Relaxed structures from a DFT study of gaseous BCl3(SMe2); name: trichloro(dimethyl sulfide)boron

They can include metastable forms and fragments. An ion may have rearranged or come apart. Learned potentials proposed many of the starting structures.

The neutral form of BCl3(SMe2) (1 B, 2 C, 3 Cl, 6 H and 1 S atoms, singlet), relaxed in ωB97X-D3(BJ):
13
pbc="F F F"
B -1.137 0.593 1.147
Cl -0.658 2.216 0.469
Cl -2.867 0.15 0.793
Cl -0.653 0.371 2.888
C -0.424 -0.484 -1.522
S -0.102 -0.818 0.204
C 1.59 -0.265 0.362
H -0.212 0.571 -1.741
H -1.488 -0.694 -1.692
H 0.195 -1.154 -2.134
H 2.238 -0.936 -0.218
H 1.844 -0.325 1.428
H 1.674 0.773 0.016

The cation of BCl3(SMe2) (1 B, 2 C, 3 Cl, 6 H and 1 S atoms, charge +1, doublet), relaxed in ωB97X-D3(BJ):
13
pbc="F F F"
B 1.284 -2.677 0.293
Cl 1.579 -4.354 0.156
Cl 2.143 -1.658 1.405
Cl 0.044 -1.934 -0.739
C -0.633 1.365 -1.493
S 0.536 0.931 -0.232
C -0.45 0.971 1.241
H -0.142 1.233 -2.466
H -0.907 2.424 -1.352
H -1.531 0.736 -1.412
H 0.189 0.663 2.079
H -0.804 2.005 1.388
H -1.309 0.293 1.132

The anion of BCl3(SMe2) (1 B, 2 C, 3 Cl, 6 H and 1 S atoms, charge -1, doublet), relaxed in ωB97X-D3(BJ):
13
pbc="F F F"
B -1.556 1.046 0.862
Cl 0.117 1.857 1.113
Cl -2.603 2.209 -0.17
Cl -2.37 0.761 2.509
C -0.589 -0.195 -1.505
S -1.39 -0.651 0.044
C 2.414 -1.176 0.659
H 0.384 0.282 -1.315
H -1.222 0.498 -2.077
H -0.43 -1.112 -2.093
H 3.035 -0.282 0.749
H 1.326 -1.089 0.739
H 2.885 -2.147 0.484

The neutral form of BCl2(SMe2) (1 B, 2 C, 2 Cl, 6 H and 1 S atoms, doublet), relaxed in ωB97X-D3(BJ):
12
pbc="F F F"
B 0.27 -0.464 1.765
Cl -0.874 0.823 2.258
Cl 0.284 -2.028 2.618
C -0.956 -0.728 -0.949
S 0.613 -0.596 -0.036
C 1.038 1.083 -0.512
H -1.375 -1.705 -0.71
H -1.63 0.061 -0.616
H -0.761 -0.655 -2.019
H 1.994 1.318 -0.047
H 1.126 1.124 -1.598
H 0.27 1.767 -0.154

The cation of BCl2(SMe2) (1 B, 2 C, 2 Cl, 6 H and 1 S atoms, charge +1, singlet), relaxed in ωB97X-D3(BJ):
12
pbc="F F F"
B 0.075 -0.435 1.757
Cl 0.793 0.744 2.759
Cl -1.033 -1.637 2.241
C -0.824 -0.972 -0.976
S 0.634 -0.467 -0.051
C 0.858 1.262 -0.494
H -1.035 -2.004 -0.705
H -1.668 -0.325 -0.746
H -0.558 -0.915 -2.032
H 1.704 1.634 0.082
H 1.098 1.283 -1.556
H -0.043 1.833 -0.28

The anion of BCl2(SMe2) (1 B, 2 C, 2 Cl, 6 H and 1 S atoms, charge -1, singlet), relaxed in ωB97X-D3(BJ):
12
pbc="F F F"
B 0.898 -0.116 2.828
Cl 1.598 1.497 3.011
Cl 0.956 -1.171 4.258
C -1.077 -0.552 -2.566
S 0.167 -0.727 1.359
C 0.291 0.612 0.151
H -0.806 -1.609 -2.744
H -2.183 -0.507 -2.547
H -0.753 0.013 -3.461
H 1.341 0.856 -0.013
H -0.184 0.219 -0.797
H -0.248 1.485 0.52
